Relaxed structures: In0.375Ga0.625As/In0.1875Al0.8125As on In0.25Ga0.75As(001)

Each layer is strained to the substrate's lattice, and an alloy is one quasirandom cell.

A superlattice of the two layers (Al20As48Ga15In13), relaxed in r2SCAN:
96
Lattice="8.1459 0 0 0 8.1459 0 0 0 34.7746" pbc="T T T"
Ga 0 4.118 0.644
Ga 4.073 4.11 0.674
In 0 8.112 0.695
Ga 4.073 8.101 0.654
As 2.032 4.164 2.05
As 6.114 4.164 2.05
As 2.154 8.05 2.162
As 5.991 8.05 2.162
In 2.077 2.071 3.606
In 6.069 2.071 3.606
Ga 2.072 6.069 3.596
Ga 6.074 6.069 3.596
As 0 6.104 4.946
As 0 2.027 5.132
As 4.073 5.998 5.068
As 4.073 2.141 5.254
In 0 4.114 6.648
Ga 4.073 4.112 6.661
In 0 8.091 6.653
In 4.073 8.099 6.653
As 2.139 4.094 8.161
As 6.007 4.094 8.161
As 2.037 8.139 8.272
As 6.109 8.139 8.272
Ga 2.072 2.075 9.602
Ga 6.074 2.075 9.602
Ga 2.071 6.084 9.598
Ga 6.074 6.084 9.598
As 0 6.007 10.911
As 0 2.149 10.956
As 4.073 6.116 11.024
As 4.073 2.031 11.069
Ga 0 4.109 12.431
Ga 4.073 4.104 12.425
In 0 8.124 12.42
Ga 4.073 8.112 12.468
As 2.048 4.158 13.818
As 6.098 4.158 13.818
As 2.119 8.057 13.934
As 6.027 8.057 13.934
In 2.069 2.072 15.382
In 6.077 2.072 15.382
Ga 2.066 6.069 15.361
Ga 6.08 6.069 15.361
As 0 6.004 16.735
As 4.073 6.082 16.829
As 0 2.135 16.933
As 4.073 2.043 17.027
Al 0 4.117 18.326
Al 4.073 4.108 18.32
In 0 8.091 18.323
Al 4.073 8.097 18.29
As 2.052 4.103 19.73
As 6.094 4.103 19.73
As 2.156 8.12 19.801
As 5.99 8.12 19.801
Al 2.087 2.051 21.128
Al 6.059 2.051 21.128
Al 2.088 6.096 21.179
Al 6.058 6.096 21.179
As 0 2.035 22.413
As 0 6.111 22.45
As 4.073 2.046 22.618
As 4.073 6.1 22.654
In 0 0.01 24.045
Al 4.073 0.006 24.049
In 0 4.064 24.045
Al 4.073 4.066 24.043
As 2.148 4.07 25.541
As 5.998 4.07 25.541
As 2.135 0.002 25.558
As 6.011 0.002 25.558
Al 2.085 2.046 26.931
Al 6.061 2.046 26.931
Al 2.084 6.099 26.932
Al 6.061 6.099 26.932
As 0 2.13 28.237
As 0 6.017 28.248
As 4.073 2.027 28.388
As 4.073 6.119 28.398
Al 0 4.066 29.742
In 0 0.007 29.76
Al 4.073 0.007 29.805
Al 4.073 4.066 29.765
As 2.041 4.059 31.155
As 6.104 4.059 31.155
As 2.123 0.014 31.284
As 6.022 0.014 31.284
Al 2.06 2.073 32.633
Al 6.086 2.073 32.633
Al 2.06 6.075 32.577
Al 6.086 6.075 32.577
As 0 6.03 33.901
As 0 2.125 33.985
As 4.073 6.087 33.992
As 4.073 2.052 34.075
